Relaxed structures from a DFT study of self-trapped holes (a peroxide at charge +2) in amorphous In-Ga-Zn oxide (In:Ga:Zn = 3:1:1)

They can include metastable forms and reference structures, such as a clean host or a free molecule. Learned potentials proposed many of the starting structures, and made any amorphous part.

A periodic cell (Ga14In42O98Zn14, charge +2), relaxed in r2SCAN:
168
Lattice="13.011 0 0 0 13.011 0 0 0 13.011" pbc="T T T"
Zn 1.124 8.148 0.041
O 5.174 9.74 0.173
In 1.324 2.945 0.406
O 12.638 9.421 0.424
In 6.175 0.792 0.499
O 2.51 4.721 0.743
Ga 3.684 10.764 0.818
In 8.861 11.346 0.786
In 11.139 3.367 0.911
Zn 6.637 8.692 0.939
O 12.84 0.303 0.956
In 0.345 11.326 1.141
In 4.285 3.605 1.216
O 6.221 5.141 1.211
O 2.349 12.089 1.173
Zn 10.995 8.818 1.304
In 7.569 3.503 1.35
O 10.072 1.618 1.54
O 9.445 4.568 1.559
O 4.91 12.319 1.607
O 8.114 9.604 1.742
O 10.75 11.293 1.725
O 7.724 12.86 1.74
O 5.792 2.366 1.791
O 12.942 3.157 1.89
O 1.358 7.567 1.857
O 2.662 2.204 2.003
Zn 11.324 0.253 2.09
In 2.147 5.845 2.547
O 3.372 9.813 2.498
O 5.841 7.778 2.559
In 3.253 0.275 2.698
Ga 5.745 5.968 2.806
Zn 8.878 1.226 2.991
O 4.077 5.045 2.958
O 0.193 10.56 3.083
O 10.579 8.716 3.151
O 7.917 3.12 3.329
In 6.354 12.238 3.289
In 1.602 9.01 3.417
Ga 4.805 9.095 3.353
In 1.095 2.55 3.602
In 8.147 8.861 3.744
In 10.934 10.718 3.746
In 9.592 4.336 3.928
O 11.415 5.313 3.877
O 6.136 10.26 3.888
O 1.461 4.54 3.957
O 11.733 12.783 3.98
O 8.731 6.684 4.075
Zn 10.667 7.088 4.11
O 4.74 0.279 4.181
O 1.674 0.469 4.189
O 7.823 0.309 4.446
O 8.945 10.725 4.373
O 6.071 5.41 4.512
O 9.93 2.253 4.552
O 1.687 7.189 4.566
In 0.516 11.805 4.88
In 4.357 4.301 5.019
O 4.276 8.651 5.05
In 0.131 5.686 5.062
In 7.69 2.266 5.255
O 3.114 2.588 5.256
O 1.483 9.974 5.354
O 13 2.468 5.499
In 11.305 1.107 5.572
Ga 4.457 1.282 5.659
O 11.876 7.326 5.745
O 7.262 8.389 5.728
Ga 8.364 11.854 5.699
O 8.449 4.245 5.835
In 7.491 6.206 5.801
O 11.768 10.622 5.786
O 5.688 2.655 5.999
In 5.641 9.875 6.098
In 2.981 7.602 6.254
O 6.601 11.786 6.285
In 1.654 1.34 6.383
In 12.983 8.989 6.42
O 3.603 5.536 6.511
O 9.881 12.736 6.458
O 0.129 12.939 6.753
O 3.488 0.437 6.987
O 0.6 5.187 7.031
O 10.844 4.773 7.081
O 8.934 10.543 7.238
Ga 10.689 11.017 7.271
O 8.018 2.016 7.357
Ga 9.396 3.644 7.355
O 8.851 6.741 7.419
O 10.758 2.204 7.491
In 12.44 3.513 7.491
O 6.228 5.329 7.573
In 10.974 6.73 7.571
O 1.373 7.972 7.559
O 4.031 10.471 7.597
In 8.232 8.717 7.73
In 2.388 4.511 7.816
O 4.409 7.747 7.869
O 11.285 9.048 7.88
O 1.358 2.647 8.05
In 6.401 3.28 8.039
O 6.427 9.619 8.143
Zn 6.718 11.563 8.202
In 9.478 0.747 8.339
Ga 3.642 12.134 8.302
O 4.117 3.36 8.55
Ga 4.801 6.113 8.57
Zn 0.033 12.611 8.73
O 8.441 4.075 8.908
Ga 4.681 9.261 8.91
O 11.025 11.993 8.85
O 1.987 12.102 9.197
O 5.237 12.328 9.321
O 8.075 12.477 9.268
O 2.964 5.84 9.423
In 7.898 5.998 9.39
O 11.851 6.884 9.534
O 12.367 3.767 9.633
In 1.591 7.702 9.571
Ga 11.641 8.742 9.649
O 3.539 2.667 9.734
O 8.671 7.902 9.711
O 5.917 6.17 10.04
Zn 6.598 0.57 10.07
O 12.715 0.933 10.125
In 1.24 2.407 10.134
O 6.362 2.493 10.055
O 3.08 9.057 10.09
O 0.282 9.361 10.225
O 9.475 1.698 10.292
Zn 11.239 2.386 10.348
In 9.499 11.61 10.529
O 5.489 9.24 10.619
Zn 8.212 3.171 10.835
O 10.543 9.745 10.765
In 1.996 10.783 10.853
In 12.547 5.384 10.987
Ga 4.834 2.733 11.083
O 1.272 4.038 11.487
O 8.099 5.071 11.502
O 1.109 6.825 11.493
In 5.848 11.059 11.488
In 8.75 8.619 11.622
In 2.844 5.484 11.693
Ga 4.085 8.721 11.827
Zn 12.113 10.219 11.772
O 6.739 12.837 11.823
O 8.056 10.534 11.868
O 3.753 11.627 11.879
O 0.32 11.71 11.878
O 1.532 1.378 12.025
O 4.669 4.291 12.037
Ga 12.756 0.525 12.09
In 6.082 5.951 12.13
O 11.578 2.052 12.268
O 4.184 6.974 12.321
O 10.091 12.417 12.302
Zn 3.032 0.26 12.505
Zn 9.562 1.239 12.526
O 4.404 1.647 12.481
O 11.222 4.948 12.479
O 7.899 2.308 12.686
O 2.513 9.499 12.666
O 7.474 7.377 12.781
O 10.242 7.811 12.867
In 9.399 5.94 12.964

A periodic cell (Ga14In42O98Zn14, charge +2), relaxed in HSE06:
168
Lattice="13.011 0 0 0 13.011 0 0 0 13.011" pbc="T T T"
Zn 1.153 8.153 0.022
O 5.18 9.737 0.208
In 1.362 2.972 0.404
O 12.682 9.449 0.374
In 6.184 0.804 0.499
O 2.54 4.737 0.745
Ga 3.689 10.775 0.824
In 8.862 11.316 0.82
O 12.838 0.279 0.93
In 11.149 3.333 0.874
Zn 6.659 8.675 0.968
In 0.393 11.333 1.105
In 4.301 3.635 1.231
O 6.224 5.147 1.223
O 2.374 12.12 1.15
Zn 11.124 8.702 1.281
In 7.578 3.511 1.364
O 9.464 4.539 1.54
O 10.097 1.607 1.563
O 4.909 12.343 1.614
O 7.704 12.838 1.744
O 5.802 2.389 1.771
O 12.944 3.124 1.848
O 1.385 7.566 1.839
O 8.115 9.598 1.799
O 10.717 11.317 1.764
O 2.673 2.231 2.005
Zn 11.346 0.221 2.099
O 3.341 9.828 2.497
In 2.153 5.854 2.552
O 5.795 7.794 2.584
In 3.241 0.301 2.687
Ga 5.737 5.984 2.808
Zn 8.86 1.159 2.97
O 4.074 5.063 2.987
O 0.269 10.632 3.044
O 11.023 8.67 3.138
O 7.966 3.063 3.323
In 6.319 12.253 3.296
In 1.552 9.011 3.398
Ga 4.752 9.113 3.369
In 1.073 2.562 3.587
In 10.964 10.663 3.734
In 7.966 8.928 3.819
In 9.692 4.152 3.941
O 1.357 4.56 3.89
O 11.344 5.314 3.932
O 6.101 10.272 3.892
O 11.741 12.752 4.003
O 8.669 6.934 4.096
Zn 10.599 7.113 4.114
O 4.72 0.311 4.168
O 1.67 0.5 4.176
O 8.988 10.656 4.411
O 7.807 0.27 4.453
O 6.116 5.399 4.49
O 9.931 2.15 4.586
O 1.664 7.198 4.553
In 0.521 11.811 4.869
In 4.414 4.319 5.046
In 0.105 5.712 5.055
O 4.225 8.691 5.065
In 7.702 2.232 5.258
O 3.121 2.643 5.27
O 1.433 9.963 5.336
O 12.982 2.462 5.485
In 11.329 1.046 5.609
Ga 4.433 1.312 5.644
Ga 8.371 11.81 5.704
O 8.498 4.248 5.79
In 7.516 6.218 5.781
O 11.853 7.306 5.777
O 7.138 8.389 5.816
O 11.763 10.62 5.801
O 5.705 2.644 5.989
In 5.581 9.879 6.149
In 2.956 7.604 6.246
O 6.607 11.742 6.275
In 1.638 1.37 6.363
In 12.956 8.976 6.408
O 3.575 5.553 6.471
O 9.861 12.716 6.482
O 0.132 12.954 6.738
O 3.452 0.443 6.942
O 0.605 5.153 6.99
O 10.831 4.774 7.178
O 8.024 2.037 7.35
O 8.93 10.508 7.251
Ga 10.679 10.99 7.287
Ga 9.386 3.638 7.357
O 8.82 6.758 7.424
O 10.761 2.195 7.49
In 12.434 3.516 7.495
O 6.176 5.304 7.534
O 1.357 7.966 7.549
In 10.938 6.743 7.584
O 4.011 10.485 7.611
In 2.394 4.514 7.784
In 8.165 8.719 7.755
O 4.385 7.761 7.879
O 11.292 9.04 7.89
O 1.358 2.66 8.042
In 6.396 3.286 8.043
O 6.4 9.654 8.198
Zn 6.699 11.592 8.201
In 9.47 0.743 8.341
Ga 3.627 12.165 8.278
O 4.101 3.35 8.552
Ga 4.806 6.128 8.562
Zn 0.035 12.614 8.725
O 8.4 4.087 8.887
Ga 4.66 9.276 8.929
O 11.017 11.985 8.856
O 1.987 12.096 9.185
O 5.216 12.407 9.251
O 8.079 12.475 9.281
O 2.972 5.835 9.397
In 7.912 5.997 9.406
O 11.808 6.876 9.548
O 12.395 3.764 9.641
In 1.608 7.713 9.551
O 3.538 2.708 9.732
O 8.646 7.9 9.724
Ga 11.647 8.734 9.653
O 5.935 6.155 10.024
Zn 6.571 0.557 10.084
O 12.75 0.948 10.12
In 1.245 2.438 10.127
O 6.354 2.493 10.05
O 3.072 9.061 10.094
O 0.288 9.353 10.21
O 9.475 1.718 10.264
Zn 11.253 2.368 10.336
In 9.479 11.589 10.537
O 5.461 9.266 10.642
Zn 8.202 3.157 10.837
O 10.546 9.739 10.768
In 2.023 10.794 10.839
In 12.555 5.387 10.973
Ga 4.835 2.751 11.078
O 1.288 4.053 11.492
O 8.11 5.072 11.502
O 1.122 6.822 11.457
In 8.769 8.597 11.634
In 5.877 11.027 11.567
In 2.855 5.489 11.675
Zn 12.137 10.251 11.734
Ga 4.085 8.73 11.843
O 0.358 11.728 11.847
O 6.721 12.821 11.833
O 8.059 10.495 11.9
O 3.773 11.623 11.87
O 1.551 1.411 12.024
O 4.678 4.303 12.037
Ga 12.796 0.542 12.08
In 6.088 5.959 12.118
O 11.557 2.018 12.253
O 4.191 6.974 12.29
O 10.038 12.386 12.308
Zn 3.059 0.271 12.485
Zn 9.568 1.216 12.545
O 4.432 1.65 12.464
O 11.244 4.928 12.464
O 7.911 2.307 12.708
O 2.533 9.514 12.664
O 7.47 7.374 12.777
O 10.241 7.771 12.874
In 9.423 5.902 12.953

A periodic cell (Ga14In42O98Zn14, charge +1, net moment 1 μB), relaxed in r2SCAN:
168
Lattice="13.011 0 0 0 13.011 0 0 0 13.011" pbc="T T T"
Zn 1.048 8.182 0.117
O 5.11 9.771 0.163
In 6.169 0.766 0.509
In 1.354 2.891 0.489
O 12.54 9.428 0.47
O 2.534 4.715 0.768
In 8.833 11.334 0.78
In 11.162 3.361 0.889
Zn 6.567 8.688 0.9
Ga 3.628 10.79 0.875
O 12.809 0.287 1.037
In 4.301 3.592 1.145
O 6.148 5.059 1.123
In 0.264 11.302 1.222
In 7.6 3.502 1.268
Zn 10.912 8.793 1.318
O 10.042 1.636 1.524
O 9.444 4.57 1.537
O 2.247 11.839 1.546
O 4.879 12.298 1.626
O 8.07 9.592 1.695
O 7.685 12.837 1.739
O 10.69 11.334 1.777
O 5.824 2.341 1.875
O 12.925 3.153 1.934
O 1.266 7.553 1.917
Zn 11.284 0.286 2.14
O 2.653 2.244 2.123
In 2.164 5.859 2.55
O 3.416 9.604 2.493
O 5.931 7.727 2.571
In 3.21 0.283 2.678
Ga 5.773 5.911 2.764
Zn 8.838 1.177 2.946
O 4.089 5.054 2.946
O 10.471 8.718 3.163
O 0.076 10.485 3.166
O 7.899 3.069 3.258
In 6.301 12.209 3.297
In 1.606 9.023 3.442
Ga 4.837 8.988 3.402
In 1.096 2.564 3.659
In 8.17 8.858 3.693
In 10.923 10.721 3.781
In 9.622 4.337 3.857
O 11.458 5.319 3.859
O 6.126 10.227 3.899
O 1.506 4.552 3.977
O 8.783 6.598 3.986
O 11.736 12.802 4.012
Zn 10.702 7.084 4.102
O 4.715 0.277 4.18
O 1.678 0.497 4.264
O 7.795 0.287 4.436
O 8.933 10.723 4.399
O 9.941 2.237 4.483
O 6.136 5.33 4.456
O 1.72 7.209 4.596
In 0.52 11.832 4.888
In 4.355 4.304 4.989
In 0.165 5.701 5.063
O 4.363 8.541 5.119
In 7.727 2.261 5.211
O 3.149 2.591 5.327
O 1.521 10.025 5.365
In 11.313 1.129 5.588
O 0.012 2.481 5.554
Ga 4.478 1.265 5.672
In 7.593 6.203 5.712
O 11.919 7.371 5.715
O 7.353 8.379 5.674
Ga 8.35 11.865 5.71
O 8.539 4.223 5.772
O 11.763 10.654 5.818
O 5.731 2.639 5.985
In 5.682 9.843 6.104
In 2.967 7.595 6.311
O 6.597 11.761 6.326
In 1.691 1.345 6.444
In 13.005 9.046 6.433
O 3.66 5.543 6.498
O 9.87 12.746 6.458
O 0.147 12.954 6.792
O 3.532 0.403 7.02
O 10.945 4.766 7.028
O 0.661 5.205 7.014
O 8.104 2.037 7.293
Ga 9.499 3.644 7.298
O 8.911 10.573 7.3
Ga 10.679 11.03 7.302
O 6.533 5.445 7.428
O 8.998 6.764 7.361
O 10.823 2.195 7.491
In 12.537 3.518 7.524
In 11.095 6.72 7.553
O 1.356 8.038 7.587
O 4.036 10.373 7.602
In 8.297 8.69 7.692
In 6.54 3.367 7.914
In 2.451 4.59 7.901
O 11.277 9.083 7.89
O 4.285 7.587 8.024
O 1.501 2.694 8.114
O 6.429 9.492 8.132
Zn 6.748 11.457 8.246
In 9.483 0.76 8.345
Ga 3.626 12.047 8.3
Ga 5.033 5.974 8.401
O 4.497 4.111 8.698
Zn 0.038 12.618 8.755
O 8.552 4.073 8.864
Ga 4.65 9.159 8.936
O 10.992 12.027 8.871
O 1.975 12.031 9.196
In 8.038 6 9.342
O 5.214 12.201 9.344
O 8.019 12.529 9.266
O 11.901 6.907 9.531
O 12.374 3.76 9.637
O 2.39 5.789 9.609
In 1.464 7.709 9.631
O 8.779 7.903 9.697
Ga 11.563 8.757 9.669
O 6.354 2.516 9.889
O 6.052 6.246 9.932
Zn 6.447 0.602 10.016
O 3.012 9.056 10.134
O 12.763 0.923 10.161
In 1.311 2.365 10.226
O 9.497 1.697 10.292
O 3.399 1.874 10.291
O 0.201 9.386 10.264
Zn 11.284 2.358 10.354
Ga 4.657 3.181 10.373
In 9.428 11.63 10.522
O 5.443 9.218 10.635
Zn 8.175 3.127 10.794
O 10.478 9.773 10.786
In 1.949 10.802 10.922
In 12.579 5.361 10.997
O 8.085 5.028 11.479
In 5.749 11.068 11.466
O 1.187 3.982 11.612
In 8.67 8.634 11.61
In 2.714 5.528 11.749
O 0.981 6.87 11.662
Zn 3.35 0.615 11.826
O 4.573 4.345 11.784
Ga 4.013 8.722 11.846
Zn 12.048 10.229 11.803
O 7.968 10.552 11.844
O 6.585 12.877 11.771
O 0.269 11.692 11.944
O 3.669 11.756 11.944
In 6.028 5.947 12.008
Ga 12.793 0.51 12.166
O 1.516 1.31 12.171
O 11.559 2.002 12.283
O 4.151 6.977 12.323
O 10.022 12.39 12.313
O 11.182 4.917 12.439
Zn 9.582 1.237 12.509
O 7.881 2.26 12.657
O 7.401 7.361 12.739
O 2.465 9.532 12.705
O 4.449 1.856 12.845
In 9.383 5.925 12.91
O 10.165 7.816 12.86

A periodic cell (Ga14In42O98Zn14, charge +1, net moment 1 μB), relaxed in HSE06:
168
Lattice="13.011 0 0 0 13.011 0 0 0 13.011" pbc="T T T"
Zn 1.062 8.181 0.116
O 5.106 9.779 0.166
In 6.192 0.75 0.512
In 1.365 2.924 0.493
O 12.554 9.441 0.458
O 2.553 4.731 0.772
In 8.823 11.308 0.797
In 11.162 3.332 0.86
Zn 6.562 8.672 0.915
Ga 3.637 10.802 0.879
O 12.803 0.245 1.017
O 6.128 5.038 1.137
In 4.293 3.615 1.191
In 0.306 11.292 1.207
In 7.589 3.5 1.289
Zn 10.945 8.762 1.31
O 10.059 1.624 1.54
O 9.451 4.545 1.52
O 2.267 11.874 1.521
O 4.882 12.316 1.631
O 8.055 9.586 1.721
O 7.675 12.814 1.747
O 10.655 11.342 1.802
O 5.79 2.318 1.853
O 12.912 3.114 1.909
O 1.306 7.563 1.921
Zn 11.297 0.257 2.139
O 2.646 2.255 2.126
O 5.835 7.721 2.545
O 3.404 9.649 2.517
In 2.167 5.867 2.562
In 3.208 0.298 2.678
Ga 5.749 5.917 2.764
Zn 8.827 1.145 2.937
O 4.074 5.048 2.983
O 0.11 10.507 3.149
O 10.556 8.724 3.154
O 7.937 3.048 3.255
In 6.283 12.209 3.307
In 1.606 9.028 3.448
Ga 4.819 9.006 3.414
In 1.077 2.566 3.649
In 8.17 8.882 3.723
In 10.95 10.709 3.78
In 9.69 4.202 3.854
O 1.408 4.564 3.916
O 11.406 5.313 3.897
O 6.123 10.231 3.903
O 8.723 6.77 3.987
O 11.753 12.786 4.029
Zn 10.657 7.083 4.109
O 4.707 0.289 4.175
O 1.679 0.511 4.258
O 7.782 0.27 4.442
O 6.157 5.328 4.438
O 8.97 10.7 4.428
O 9.954 2.17 4.51
O 1.708 7.214 4.598
In 0.53 11.838 4.89
In 4.407 4.309 5.023
In 0.148 5.716 5.063
O 4.336 8.572 5.129
In 7.746 2.245 5.208
O 3.166 2.62 5.331
O 1.491 10.024 5.362
O 0.012 2.472 5.549
In 11.335 1.095 5.615
Ga 4.471 1.278 5.664
O 8.585 4.232 5.732
In 7.609 6.213 5.691
O 11.91 7.362 5.728
O 7.306 8.389 5.72
Ga 8.358 11.848 5.716
O 11.77 10.652 5.833
O 5.752 2.628 5.98
In 5.677 9.837 6.119
In 2.961 7.595 6.308
O 6.61 11.736 6.326
In 1.693 1.371 6.436
In 12.996 9.037 6.434
O 3.644 5.551 6.481
O 9.864 12.738 6.478
O 0.165 12.968 6.785
O 3.52 0.411 7.001
O 0.664 5.178 6.981
O 10.948 4.771 7.088
O 8.123 2.056 7.281
Ga 9.504 3.643 7.29
O 8.918 10.551 7.316
Ga 10.677 11.02 7.311
O 6.518 5.422 7.365
O 8.983 6.776 7.367
O 10.832 2.192 7.492
In 12.539 3.519 7.533
In 11.072 6.731 7.557
O 1.355 8.034 7.58
O 4.038 10.379 7.601
In 8.262 8.689 7.701
In 6.556 3.376 7.904
In 2.445 4.609 7.891
O 11.29 9.072 7.896
O 4.275 7.579 8.032
O 1.509 2.711 8.111
O 6.416 9.501 8.155
Zn 6.742 11.463 8.249
In 9.484 0.762 8.349
Ga 3.626 12.055 8.283
Ga 5.061 5.979 8.37
O 4.495 4.132 8.671
O 8.533 4.087 8.839
Zn 0.052 12.621 8.754
Ga 4.636 9.162 8.934
O 10.991 12.024 8.876
O 1.985 12.016 9.188
O 5.21 12.223 9.317
O 8.032 12.527 9.273
In 8.069 6 9.354
O 11.865 6.894 9.536
O 12.399 3.753 9.645
O 2.337 5.779 9.605
In 1.472 7.715 9.624
O 8.765 7.904 9.705
Ga 11.561 8.744 9.672
O 6.347 2.523 9.865
O 6.085 6.226 9.9
Zn 6.439 0.602 10.01
O 3 9.057 10.132
O 12.803 0.934 10.163
In 1.325 2.388 10.229
O 9.499 1.719 10.274
O 3.398 1.909 10.318
Ga 4.654 3.208 10.336
O 0.2 9.367 10.257
Zn 11.301 2.342 10.353
In 9.417 11.604 10.524
O 5.414 9.243 10.635
Zn 8.168 3.123 10.798
O 10.482 9.764 10.792
In 1.971 10.808 10.914
In 12.592 5.361 10.987
O 8.103 5.034 11.474
In 5.745 11.065 11.482
O 1.194 3.993 11.623
In 8.663 8.617 11.618
O 4.575 4.369 11.745
In 2.717 5.532 11.737
O 0.983 6.866 11.657
Zn 3.344 0.627 11.841
Ga 4.008 8.732 11.849
Zn 12.073 10.233 11.783
O 7.96 10.527 11.849
O 6.552 12.876 11.767
O 0.296 11.695 11.92
O 3.675 11.764 11.935
In 6.022 5.953 11.979
Ga 12.824 0.512 12.163
O 1.523 1.341 12.191
O 11.548 1.969 12.277
O 4.151 6.981 12.281
O 9.964 12.368 12.315
O 11.204 4.902 12.431
Zn 9.581 1.219 12.522
O 7.883 2.263 12.683
O 7.372 7.358 12.721
O 2.473 9.543 12.702
O 4.484 1.907 12.87
In 9.406 5.893 12.901
O 10.135 7.792 12.875
